Relaxed structures: amorphous Zr43Ta37Hf13Si7 oxide

A learned potential made each cell by melting and quenching, and DFT then relaxed it at 0 K.

A cell of the glass, with its volume free (Hf4O70Si2Ta12Zr14), relaxed in r2SCAN+rVV10:
102
Lattice="10.9051 0 0 0 10.9051 0 0 0 10.9051" pbc="T T T"
O 0.286 4.702 0.017
O 4.536 3.206 0.092
O 3.354 8.756 0.052
Hf 5.397 1.488 0.225
O 2.544 5.773 0.328
O 10.388 9.612 0.299
O 8.839 7.443 0.384
Ta 8.233 9.399 0.416
Zr 4.576 5.157 0.471
Ta 1.339 9.094 0.633
O 1.74 2.717 0.777
Zr 5.038 9.015 1.333
O 4.458 0.217 1.523
O 6.748 2.103 1.46
Ta 1.532 4.477 1.527
Ta 7.335 6.321 1.489
O 6.962 8.341 1.545
O 1.798 10.763 1.527
O 8.37 10.781 1.533
O 8.682 5.013 1.563
O 4.67 7.004 1.66
O 6.207 4.835 1.811
Zr 0.314 1.53 1.987
O 3.394 4.743 2.267
O 1.554 8.153 2.272
Zr 7.851 3.362 2.436
O 9.25 1.877 2.728
O 0.222 3.542 2.702
Zr 3.168 6.74 3.05
O 3.965 9.069 3.007
O 1.282 5.778 3.051
Ta 3.327 0.06 3.185
O 10.784 10.732 3.181
O 2.19 1.738 3.425
O 9.346 8.676 3.386
Zr 8.739 10.793 3.5
O 7.25 6.698 3.6
O 9.707 6.214 3.837
O 6.939 9.864 3.835
Zr 0.648 9.022 4.109
O 7.028 3.947 4.186
Si 8.652 7.4 4.156
O 4.662 0.602 4.34
O 2.144 10.216 4.447
Ta 0.099 4.916 4.472
O 4.528 6.2 4.633
O 2.307 7.578 4.862
Si 1.823 2.276 4.953
O 1.685 3.873 4.968
O 8.29 0.835 5.223
O 9.753 3.696 5.332
Ta 6.234 5.218 5.272
O 0.47 1.523 5.394
Zr 5.954 10.338 5.41
O 8.459 7.827 5.709
O 10.565 9.238 5.799
O 4.78 8.786 5.929
O 2.927 1.922 6.105
O 10.891 5.84 6.065
Ta 3.64 7.277 6.194
Zr 9.655 1.781 6.309
O 5.401 3.766 6.252
O 7.625 5.501 6.5
O 2.754 5.675 6.919
O 5.298 6.299 7.011
O 7.383 9.878 7.007
O 5.717 0.826 7.087
Ta 9.146 9.056 7.072
O 8.061 2.892 7.178
Zr 9.58 4.788 7.267
O 3.041 10.284 7.387
O 9.797 0.126 7.554
Ta 3.104 1.189 7.828
Ta 6.346 2.596 7.768
Zr 4.063 4.541 7.87
O 10.417 3.086 8.048
O 2.804 7.833 8.032
O 4.323 2.566 8.337
O 8.16 7.762 8.381
O 0.116 5.809 8.501
O 10.417 8.719 8.503
Hf 6.731 6.28 8.591
O 1.463 1.38 8.687
O 6.146 4.291 8.66
O 5.298 8.747 8.826
Zr 6.476 10.448 8.763
O 2.237 4.093 8.96
O 8.581 5.424 8.993
Ta 3.477 9.327 9.049
Zr 1.977 6.166 9.276
O 4.28 0.241 9.403
O 6.655 1.574 9.407
O 4.18 5.866 9.381
Zr 10.667 10.789 9.38
Hf 9.836 7.029 9.569
O 8.448 10.209 9.564
Hf 0.659 3.103 9.744
O 1.624 9.948 9.708
O 0.817 7.476 10.431
O 6.438 6.313 10.629
O 10.603 1.452 10.747
O 6.339 10.134 10.87

A cell of the glass, with its volume free (Hf4O70Si2Ta12Zr14), relaxed in r2SCAN+rVV10:
102
Lattice="11.0099 0 0 0 11.0099 0 0 0 11.0099" pbc="T T T"
O 6.429 9.21 0.025
O 9.487 2.95 0.074
O 5.547 4.376 0.184
Zr 7.37 2.936 0.312
O 0.347 4.731 0.34
O 7.717 0.926 0.378
Ta 3.756 2.95 0.386
O 9.201 6.533 0.42
O 1.893 6.857 0.431
Zr 0.268 2.394 0.617
O 5.394 2.029 1.039
O 4.628 7.242 1.122
Ta 2.887 8.335 1.098
O 3.299 4.684 1.214
O 2.975 1.621 1.447
Ta 5.24 5.51 1.703
O 4.261 9.665 1.685
Ta 1.389 5.557 1.788
O 1.424 9.346 1.824
O 0.146 0.837 1.86
O 6.871 6.431 1.997
Zr 6.256 8.716 2.126
O 1.17 3.468 2.237
O 7.755 3.789 2.192
Zr 4.539 0.581 2.331
O 10.928 6.468 2.422
Hf 8.919 6.788 2.375
O 8.247 8.582 2.507
O 2.631 7.146 2.86
O 6.316 10.622 2.972
Ta 0.901 10.725 3.084
O 5.004 4.591 3.277
O 2.819 10.908 3.509
O 10.269 3.02 3.829
Ta 8.4 3.654 3.939
O 1.633 5.164 3.907
O 5.484 8.015 3.853
O 4.996 1.654 4.02
O 8.069 1.777 4.081
O 8.837 5.639 4.082
Ta 1.271 3.295 4.187
O 10.465 10.481 4.227
O 1.085 1.301 4.531
O 3.033 2.873 4.769
Ta 2.234 6.843 4.808
Zr 6.655 0.474 4.876
O 6.948 4.328 5.07
Zr 5.007 3.647 5.152
O 0.686 7.791 5.151
Zr 10.02 1.321 5.27
Zr 3.179 0.749 5.388
O 3.414 8.118 5.468
O 4.781 10.502 5.497
O 3.774 5.375 5.573
Ta 5.284 8.529 5.622
O 6.986 9.535 5.63
O 0.702 3.59 6.005
Zr 8.02 6.083 6.039
O 8.478 0.376 6.084
O 9.18 3.244 6.078
O 6.009 1.943 6.24
O 6.257 7.077 6.363
O 9.063 7.892 6.404
O 10.144 5.645 6.514
O 2.239 10.343 6.552
Si 10.375 4.065 6.828
O 1.82 6.286 6.807
Zr 0.018 7.488 7.141
Hf 8.398 9.644 7.077
O 10.963 1.215 7.184
O 3.406 1.68 7.206
O 5.01 4.092 7.386
Ta 3.387 5.319 7.5
O 7.732 5.206 7.735
O 4.522 8.892 7.736
O 10.365 9.767 7.817
Zr 5.344 1.796 8.146
O 2.362 4.019 8.21
Ta 2.723 9.58 8.183
Si 10.352 0.33 8.438
O 10.562 3.842 8.42
O 1.433 8.291 8.393
O 7.333 8.912 8.615
O 8.711 0.361 8.674
Zr 1.916 2.015 8.665
O 4.454 6.233 8.823
O 9.962 6.781 8.926
O 5.983 0.11 9.025
Hf 6.299 4.915 9.011
O 2.556 0.118 9.18
O 6.586 2.866 9.308
Zr 5.307 8.188 9.503
O 3.996 2.448 9.585
O 0.146 1.028 9.677
O 6.695 6.777 9.895
Zr 9.871 4.892 10.033
Hf 8.548 7.703 9.98
Ta 7.545 10.637 10.124
O 3.475 8.771 10.234
O 7.921 4.643 10.293
O 1.871 2.832 10.533
O 9.042 9.5 10.567

A cell of the glass, with its volume free (Hf4O70Si3Ta12Zr13), relaxed in r2SCAN+rVV10:
102
Lattice="10.9537 0 0 0 10.9537 0 0 0 10.9537" pbc="T T T"
O 6.877 1.527 0.071
Zr 9.989 3.976 0.078
Ta 1.83 5.964 0.088
O 5.18 7.387 0.139
O 8.767 9.847 0.391
O 10.229 1.995 0.554
Zr 3.331 0.365 1.04
O 3.194 2.654 1.048
Ta 5.366 5.84 1.149
Zr 7.185 10.885 1.185
O 1.099 0.457 1.342
O 3.343 5.783 1.299
O 0.883 7.172 1.317
O 0.999 4.611 1.438
O 5.076 10.609 1.499
O 9.107 4.65 1.59
O 6.903 6.212 2.106
O 6.906 9.044 2.196
Zr 2.75 3.994 2.537
O 4.786 4.597 2.776
O 9.14 10.778 2.781
Zr 10.861 0.925 3.047
Ta 0.36 6.372 2.956
O 9.464 7.101 2.956
O 3.811 8.443 3.124
O 3.44 0.468 3.228
O 6.68 0.624 3.238
Zr 8.265 5.325 3.33
Hf 8.586 8.916 3.257
Zr 5.365 9.872 3.414
O 1.586 2.32 3.468
O 7.235 3.504 3.603
O 10.568 4.796 3.704
O 2.193 5.842 3.665
O 9.661 2.268 3.955
O 0.774 7.798 4.188
Si 2.85 1.565 4.254
O 3.735 3.001 4.351
Ta 2.769 7.685 4.414
O 0.599 10.76 4.427
Ta 5.605 4.157 4.494
Zr 7.753 1.667 4.558
O 6.502 5.721 4.604
O 7.05 9.048 4.598
O 9.436 9.009 5.12
O 4.916 10.197 5.304
Hf 10.417 3.747 5.443
O 8.925 5.393 5.425
O 6.038 2.47 5.55
O 4.075 6.969 5.555
O 2.399 9.104 5.636
O 2.979 1.089 5.818
Zr 0.192 9.519 6.008
O 7.936 0.309 6.155
O 0.801 2.555 6.183
O 8.831 2.749 6.254
O 4.671 4.533 6.331
Ta 7.687 9.239 6.441
O 0.404 5.175 6.589
O 7.43 7.329 6.628
Zr 4.313 2.446 6.74
Si 8.317 5.998 6.806
Zr 3.938 9.998 6.902
O 10.509 0.314 6.981
Ta 4.182 6.213 7.323
O 7.381 4.831 7.42
O 0.818 8.031 7.424
O 9.247 9.147 7.564
O 4.808 0.754 7.689
Ta 8.928 1.423 7.664
O 6.234 9.523 7.652
Hf 1.06 1.485 7.802
O 2.51 5.769 7.767
O 9.51 6.314 7.873
O 2.041 10.541 7.908
O 4.138 8.141 8.003
O 2.72 2.687 8.065
Ta 0.454 6.273 8.058
O 7.331 2.373 8.414
O 10.303 2.311 8.627
O 5.553 6.009 8.686
O 5.015 3.141 8.829
O 8.265 0.092 8.933
Ta 6.731 4.207 9.065
Zr 6.177 0.785 9.324
Hf 5.835 8.185 9.386
Zr 1.465 9.214 9.415
O 7.778 7.857 9.548
Ta 9.069 9.211 9.605
O 2.06 7.258 9.732
O 10.624 8.195 9.772
Ta 3.357 2.806 9.924
O 8.374 4.314 9.909
O 0.305 5.267 9.854
O 0.012 10.753 9.871
O 1.557 1.817 10.041
O 2.902 4.585 10.127
O 4.261 1.113 10.296
O 6.187 9.957 10.275
O 2.666 9.843 10.805
Si 0.403 0.99 10.906
O 5.868 4.568 10.875

A cell of the glass, with its volume free (Hf4O70Si2Ta12Zr14), relaxed in r2SCAN+rVV10:
102
Lattice="10.9855 0 0 0 10.9855 0 0 0 10.9855" pbc="T T T"
O 8.319 3.213 0.078
Zr 6.494 2.582 0.71
Ta 4.408 5.102 0.755
O 0.025 5.213 0.835
O 10.948 7.923 0.81
Ta 3.837 10.789 0.807
Zr 0.625 0.67 1.012
O 1.658 9.697 0.974
O 5.198 1.011 1.188
O 9.618 1.385 1.341
Hf 9.458 6.603 1.288
O 7.636 7.714 1.373
Zr 10.105 3.368 1.474
O 3.645 3.558 1.526
O 6.148 4.515 1.647
O 1.043 2.595 1.718
O 2.62 0.81 1.941
O 4.003 9.297 1.898
O 4.151 6.441 2.014
O 8.865 4.886 2.201
O 7.382 2.501 2.644
Zr 0.454 8.868 2.743
O 10.869 10.799 2.678
Ta 2.76 2.525 2.941
O 8.054 10.156 2.883
O 9.665 7.828 2.952
O 1.901 7.484 3.127
Zr 8.862 0.946 3.276
Ta 7.195 4.655 3.289
Ta 3.962 7.994 3.278
Ta 7.725 8.37 3.393
O 5.835 8.336 3.528
O 10.221 2.831 3.596
O 2.18 4.222 3.596
O 7.513 6.384 3.767
O 4.315 2.03 3.959
O 1.643 1.636 4.344
O 5.573 4.468 4.429
Zr 1.67 5.852 4.511
O 10.731 5.556 4.56
O 3.782 6.611 4.634
O 3.335 9.26 4.609
Si 0.178 2.124 4.763
O 0.364 9.207 4.75
O 7.426 1.032 4.899
O 7.904 3.752 4.868
O 10.026 0.988 5.143
Zr 5.922 2.486 5.086
O 8.139 8.588 5.296
Zr 9.572 4.474 5.77
O 0.49 3.21 5.962
Zr 4.591 5.52 6.08
O 2.498 5.078 6.214
O 5.652 9.41 6.169
O 6.271 6.672 6.408
O 4.479 3.394 6.487
Zr 3.704 9.244 6.521
Ta 0.196 9.144 6.562
Zr 8.448 1.059 6.685
O 0.163 7.29 6.761
Ta 7.001 8.304 6.813
O 8.891 5.861 6.912
Hf 2.383 3.175 7.005
O 6.476 2.082 7.064
O 9.207 2.862 7.104
O 9.768 10.359 7.105
O 3.691 7.364 7.198
O 1.833 9.677 7.188
O 1.94 1.256 7.607
O 7.33 10.432 7.736
O 4.242 10.814 8.101
O 4.791 5.16 8.226
Zr 9.908 6.752 8.369
O 8.291 8.139 8.363
Ta 5.592 3.36 8.461
O 1.849 3.999 8.648
Si 3.086 0.912 8.686
O 3.883 2.33 8.677
O 7.338 3.954 8.704
O 5.759 8.299 8.691
O 10.354 4.802 8.841
O 10.754 8.742 8.791
O 8.987 1.151 8.923
Hf 4.099 6.968 9.133
Zr 9.241 10.18 9.129
Ta 6.003 10.652 9.14
Hf 9.156 3.138 9.195
O 6.229 1.427 9.694
O 0.714 6.689 9.67
O 2.743 8.337 9.801
Ta 0.947 4.811 10.081
O 2.694 0.465 10.209
O 8.804 6.635 10.333
O 7.532 9.825 10.259
O 10.932 3.046 10.437
O 5.319 3.736 10.426
Zr 7.106 7.76 10.358
Ta 0.982 8.678 10.366
O 10.864 10.475 10.41
O 2.943 5.518 10.492
O 4.991 9.876 10.531
O 5.47 6.538 10.614

A cell of the glass, with its volume free (Hf4O70Si2Ta12Zr14), relaxed in r2SCAN+rVV10:
102
Lattice="11.1428 0 0 0 11.1428 0 0 0 11.1428" pbc="T T T"
Ta 2.064 8.994 0.026
Zr 8.872 0.625 0.296
O 8.863 9.39 0.44
O 2.86 3.163 0.543
O 3.003 10.555 0.539
O 6.882 0.991 0.65
Ta 2.448 1.441 0.785
O 0.312 9.476 0.836
Zr 5.214 10.978 0.795
Zr 7.867 7.622 0.96
O 5.49 4.341 1.115
Zr 7.189 3.227 1.177
O 0.519 5.792 1.209
O 3.255 5.63 1.367
O 2.656 7.962 1.372
O 9.118 2.295 1.496
O 8.193 4.943 1.564
O 6.169 7.178 1.906
O 9.623 0.019 2.036
O 0.986 1.559 2.009
O 3.89 1.061 2.138
O 9.426 7.153 2.32
Ta 1.746 6.517 2.417
Hf 4.912 5.795 2.461
Hf 10.196 9.219 2.452
O 5.588 10.288 2.748
O 8.063 9.074 2.758
Zr 10.494 1.59 3.03
O 6.702 2.652 3.223
Ta 9.051 5.462 3.213
O 0.703 8.012 3.225
O 10.024 3.697 3.518
O 1.584 4.994 3.635
O 3.433 6.75 3.644
O 2.946 9.536 3.617
Zr 3.931 0.046 3.92
O 10.993 10.489 3.881
O 4.687 4.535 4.106
Ta 6.785 9.42 4.074
O 7.592 5.59 4.286
O 10.433 5.959 4.494
Ta 5.687 2.996 4.725
O 0.391 2.204 4.837
O 6.258 7.844 4.797
Zr 1.357 9.44 4.751
O 4.147 1.946 4.882
Ta 0.344 4.14 4.894
O 2.249 0.196 5.213
O 8.24 9.987 5.191
Hf 3.139 5.636 5.311
O 5.524 10.613 5.285
O 2.169 3.857 5.833
O 1.42 6.487 5.936
O 10.646 8.563 5.991
O 6.278 4.211 6.122
O 6.472 1.807 6.226
Zr 6.574 6.333 6.248
Zr 2.063 1.87 6.408
O 10.679 4.582 6.516
O 4.565 6.248 6.46
Ta 10.708 6.571 6.466
O 8.73 6.751 6.641
O 2.245 8.851 6.592
Ta 9.26 9.674 6.827
Ta 5.968 0.129 7.088
O 10.347 11.047 7.252
O 7.499 10.47 7.563
O 3.719 1.936 7.719
O 0.533 2.241 7.745
O 1.888 0.274 7.807
O 6.589 7.734 7.787
Zr 6.711 3.318 7.932
O 4.532 10.201 7.878
O 8.607 2.833 7.961
Ta 2.646 9.741 8.102
O 7.142 5.24 8.191
O 10.765 6.618 8.336
O 9.194 8.69 8.475
O 5.984 1.325 8.691
Zr 8.479 6.624 8.813
Ta 0.217 0.802 8.925
Si 4.508 1.952 9.129
O 0.988 9.869 9.334
O 4.917 3.518 9.361
Zr 5.441 8.028 9.418
Si 9.102 3.225 9.46
O 9.651 4.735 9.581
O 3.297 8.687 9.608
O 1.953 4.935 9.823
O 9.877 10.908 9.846
O 10.096 2.097 10.046
O 4.574 6.4 9.965
Hf 10.342 8.91 10.189
O 7.681 3.142 10.295
Zr 0.24 5.732 10.284
O 7.114 7.197 10.269
O 0.907 7.624 10.329
O 1.365 1.153 10.371
O 4.151 1.178 10.492
Zr 3.757 4.766 10.657
O 9.543 7.071 10.664
O 5.751 9.465 10.868

A cell of the glass, with its volume free (Hf5O70Si2Ta12Zr13), relaxed in r2SCAN+rVV10:
102
Lattice="10.9997 0 0 0 10.9997 0 0 0 10.9997" pbc="T T T"
O 9.941 10.655 0.006
O 6.882 8.702 0.164
O 1.646 9.683 0.215
O 0.67 1.56 0.353
O 5.34 0.89 0.707
O 6.795 4.089 0.68
O 9.77 7.328 0.858
O 1.126 4.092 1.029
Zr 10.456 5.493 0.975
O 8.381 1.559 1.122
O 4.985 7.721 1.438
Ta 5.837 5.558 1.548
O 3.279 3.066 1.602
O 8.452 9.709 1.782
Si 1.743 10.137 1.756
O 2.933 0.239 1.928
O 3.859 5.61 1.92
Ta 9.563 0.273 1.96
O 7.287 6.65 1.995
Hf 6.793 8.575 2.27
O 0.359 10.729 2.29
Ta 4.7 0.681 2.49
Zr 7.869 2.97 2.468
Ta 2.283 4.537 2.511
O 2.151 8.83 2.616
O 9.043 4.691 2.706
O 0.384 5.535 2.867
O 5.255 9.924 2.936
O 6.325 1.626 3.106
O 9.731 1.994 3.077
O 6.182 4.477 3.141
Zr 3.596 7.604 3.052
O 5.539 7.309 3.806
O 2.511 6.147 3.854
O 4.053 1.712 4.034
O 9.415 10.764 3.952
O 2.157 3.619 4.122
Ta 9.864 5.699 4.193
O 9.778 7.529 4.206
O 7.481 8.935 4.169
O 7.928 2.526 4.745
Zr 6.121 5.646 4.899
Ta 9.667 1.491 5.015
O 3.716 8.584 4.982
O 2.272 10.988 5.027
O 0.479 1.709 5.202
Hf 5.851 1.85 5.215
Hf 2.469 2.023 5.327
O 8.208 5.232 5.294
Zr 5.785 9.001 5.295
Zr 9.139 9.267 5.342
O 0.041 5.093 5.546
O 5.621 10.948 5.541
O 4.179 5.195 5.582
Hf 2.152 5.563 5.795
O 6.017 3.885 5.967
Ta 2.248 9.417 5.963
O 1.593 7.457 6.104
O 6.375 7.138 6.273
O 9.163 0.172 6.355
O 0.242 9.389 6.435
O 9.719 2.851 6.535
O 4.139 2.292 6.557
O 7.398 9.459 6.626
O 1.951 3.643 6.774
Zr 7.868 3.664 6.829
O 9.331 7.581 6.816
O 6.996 1.846 6.999
Zr 4.414 4.114 7.405
O 3.162 9.966 7.44
Zr 0.015 3.927 7.626
Ta 0.085 7.78 7.617
O 3.221 5.801 7.665
Zr 7.526 7.8 7.887
Zr 7.647 0.209 8.007
O 0.627 5.871 7.975
O 8.947 4.498 8.346
O 6.356 4.309 8.481
O 5.629 8.013 8.613
O 1.826 8.043 8.655
O 0.837 10.989 8.788
O 9.02 1.305 8.981
O 8.074 9.442 8.999
O 5.984 0.542 9.138
O 0.525 2.779 9.161
O 10.378 8.37 9.205
Ta 2.281 6.123 9.404
Zr 2.38 9.828 9.415
O 8.119 6.723 9.556
O 2.953 4.29 9.705
Ta 10.711 1.041 9.796
Ta 7.626 4.937 9.903
O 3.372 1.151 9.965
Si 4.835 0.443 10.228
O 4.359 9.827 10.292
O 3.464 7.218 10.38
Ta 5.24 7.98 10.408
O 0.851 6.063 10.56
O 5.923 6.064 10.601
Zr 9.026 8.786 10.766
Hf 2.256 2.735 10.903
O 9.156 4.428 10.886
